Relaxed structures: Y2Sc2Ge2N

Films of Y2Sc2Ge2N with (100) faces were cut to different thicknesses. Each has the bulk's composition, and bare surfaces. Indices refer to the conventional cell of the ordered crystal (I4/mmm). The in-plane lattice was held at the bulk's, and all atoms relaxed.

The (100) surface of Y2Sc2Ge2N (I4/mmm), 4.3 Å film, relaxed in r2SCAN:
14
Lattice="15.1339 0 0 0 4.2977 0 0 0 15.1292" pbc="T T F"
Sc 7.567 0 6.434
Sc 0 0 6.464
N 7.567 2.149 6.454
Y 5.078 2.149 6.605
Y 10.056 2.149 6.605
Ge 1.984 2.149 6.721
Ge 13.15 2.149 6.721
Ge 5.583 0 8.408
Ge 9.551 0 8.408
Y 2.489 0 8.525
Y 12.645 0 8.525
N 0 0 8.675
Sc 0 2.149 8.696
Sc 7.567 2.149 8.665

The (100) surface of Y2Sc2Ge2N (I4/mmm), 4.3 Å film, relaxed in PBEsol:
14
Lattice="14.9868 0 0 0 4.2582 0 0 0 15.1292" pbc="T T F"
Sc 0 0 6.442
Sc 7.493 0 6.459
N 7.493 2.129 6.475
Y 5.037 2.129 6.631
Y 9.95 2.129 6.631
Ge 1.962 2.129 6.7
Ge 13.025 2.129 6.7
Ge 5.532 0 8.429
Ge 9.455 0 8.429
Y 2.457 0 8.498
Y 12.53 0 8.498
N 0 0 8.654
Sc 0 2.129 8.67
Sc 7.493 2.129 8.687

The (100) surface of Y2Sc2Ge2N (I4/mmm), 6.4 Å film, relaxed in r2SCAN:
21
Lattice="15.1339 0 0 0 4.2977 0 0 0 17.2584" pbc="T T F"
Sc 7.567 0 6.338
Sc 0 0 6.43
N 7.567 2.149 6.476
Ge 2.023 2.149 6.582
Y 5.007 2.149 6.606
Y 10.127 2.149 6.606
Ge 13.111 2.149 6.582
N 0 0 8.629
Y 2.454 0 8.629
Ge 5.597 0 8.629
Ge 9.537 0 8.629
Y 12.68 0 8.629
Sc 0 2.149 8.629
Sc 7.567 2.149 8.629
Ge 2.023 2.149 10.677
Y 5.007 2.149 10.652
Y 10.127 2.149 10.652
Ge 13.111 2.149 10.677
Sc 0 0 10.828
N 7.567 2.149 10.783
Sc 7.567 0 10.92

The (100) surface of Y2Sc2Ge2N (I4/mmm), 6.4 Å film, relaxed in PBEsol:
21
Lattice="14.9868 0 0 0 4.2582 0 0 0 17.2584" pbc="T T F"
Sc 7.493 0 6.349
Sc 0 0 6.45
N 7.493 2.129 6.483
Ge 1.997 2.129 6.595
Y 4.967 2.129 6.646
Y 10.019 2.129 6.646
Ge 12.99 2.129 6.595
N 0 0 8.629
Y 2.446 0 8.629
Ge 5.559 0 8.629
Ge 9.428 0 8.629
Y 12.541 0 8.629
Sc 0 2.129 8.629
Sc 7.493 2.129 8.629
Y 4.967 2.129 10.613
Y 10.019 2.129 10.613
Ge 1.997 2.129 10.664
Ge 12.99 2.129 10.664
Sc 0 0 10.809
N 7.493 2.129 10.775
Sc 7.493 0 10.91

The (100) surface of Y2Sc2Ge2N (I4/mmm), 8.5 Å film, relaxed in r2SCAN:
28
Lattice="15.1339 0 0 0 4.2977 0 0 0 19.3876" pbc="T T F"
Sc 7.567 0 6.303
Sc 0 0 6.421
N 7.567 2.149 6.396
Ge 2.017 2.149 6.649
Y 5.047 2.149 6.555
Y 10.087 2.149 6.555
Ge 13.117 2.149 6.649
Ge 5.569 0 8.514
Ge 9.565 0 8.514
N 0 0 8.649
Y 2.48 0 8.62
Y 12.654 0 8.62
Sc 0 2.149 8.564
Sc 7.567 2.149 8.59
N 7.567 2.149 10.739
Sc 0 0 10.797
Sc 7.567 0 10.823
Y 5.087 2.149 10.767
Y 10.047 2.149 10.767
Ge 1.998 2.149 10.874
Ge 13.136 2.149 10.874
Ge 5.55 0 12.738
Ge 9.584 0 12.738
Y 2.52 0 12.833
Y 12.614 0 12.833
N 0 0 12.991
Sc 7.567 2.149 12.966
Sc 0 2.149 13.084

The (100) surface of Y2Sc2Ge2N (I4/mmm), 8.5 Å film, relaxed in PBEsol:
28
Lattice="14.9868 0 0 0 4.2582 0 0 0 19.3876" pbc="T T F"
Sc 0 0 6.45
Sc 7.493 0 6.356
N 7.493 2.129 6.409
Y 5 2.129 6.613
Y 9.987 2.129 6.613
Ge 2.005 2.129 6.67
Ge 12.982 2.129 6.67
Ge 5.528 0 8.532
Ge 9.459 0 8.532
N 0 0 8.645
Y 2.463 0 8.645
Y 12.523 0 8.645
Sc 0 2.129 8.569
Sc 7.493 2.129 8.614
Y 5.03 2.129 10.743
N 7.493 2.129 10.742
Y 9.957 2.129 10.743
Sc 0 0 10.774
Sc 7.493 0 10.818
Ge 1.965 2.129 10.856
Ge 13.021 2.129 10.856
Ge 5.489 0 12.717
Ge 9.498 0 12.717
Y 2.494 0 12.775
Y 12.493 0 12.775
Sc 7.493 2.129 12.938
N 0 0 12.979
Sc 0 2.129 13.031

The (100) surface of Y2Sc2Ge2N (I4/mmm), 10.6 Å film, relaxed in r2SCAN:
35
Lattice="15.1339 0 0 0 4.2977 0 0 0 21.5168" pbc="T T F"
Sc 7.567 0 6.293
Sc 0 0 6.377
N 7.567 2.149 6.424
Y 5.03 2.149 6.543
Y 10.104 2.149 6.543
Ge 2.032 2.149 6.572
Ge 13.102 2.149 6.572
Sc 0 2.149 8.528
N 0 0 8.574
Y 2.475 0 8.582
Ge 5.571 0 8.583
Ge 9.563 0 8.583
Y 12.659 0 8.582
Sc 7.567 2.149 8.576
Sc 0 0 10.758
Sc 7.567 0 10.758
Ge 2.014 2.149 10.758
Y 5.071 2.149 10.758
N 7.567 2.149 10.758
Y 10.063 2.149 10.758
Ge 13.12 2.149 10.758
N 0 0 12.942
Y 2.475 0 12.935
Ge 5.571 0 12.934
Ge 9.563 0 12.934
Y 12.659 0 12.935
Sc 7.567 2.149 12.941
Sc 0 2.149 12.989
Ge 2.032 2.149 14.944
Ge 13.102 2.149 14.944
Y 5.03 2.149 14.973
Y 10.104 2.149 14.973
Sc 0 0 15.14
N 7.567 2.149 15.092
Sc 7.567 0 15.224

The (100) surface of Y2Sc2Ge2N (I4/mmm), 10.6 Å film, relaxed in PBEsol:
35
Lattice="14.9868 0 0 0 4.2582 0 0 0 21.5168" pbc="T T F"
Sc 0 0 6.429
Sc 7.493 0 6.35
N 7.493 2.129 6.441
Ge 2.017 2.129 6.621
Y 4.982 2.129 6.618
Y 10.005 2.129 6.618
Ge 12.97 2.129 6.621
N 0 0 8.593
Y 2.463 0 8.632
Ge 5.53 0 8.598
Ge 9.457 0 8.598
Y 12.524 0 8.632
Sc 0 2.129 8.564
Sc 7.493 2.129 8.605
Sc 0 0 10.758
Sc 7.493 0 10.758
Ge 1.993 2.129 10.758
Y 5.026 2.129 10.758
N 7.493 2.129 10.758
Y 9.96 2.129 10.758
Ge 12.994 2.129 10.758
N 0 0 12.924
Y 2.463 0 12.884
Ge 5.53 0 12.919
Ge 9.457 0 12.919
Y 12.524 0 12.884
Sc 7.493 2.129 12.912
Sc 0 2.129 12.953
Ge 2.017 2.129 14.895
Y 4.982 2.129 14.899
Y 10.005 2.129 14.899
Ge 12.97 2.129 14.895
Sc 0 0 15.088
N 7.493 2.129 15.075
Sc 7.493 0 15.166
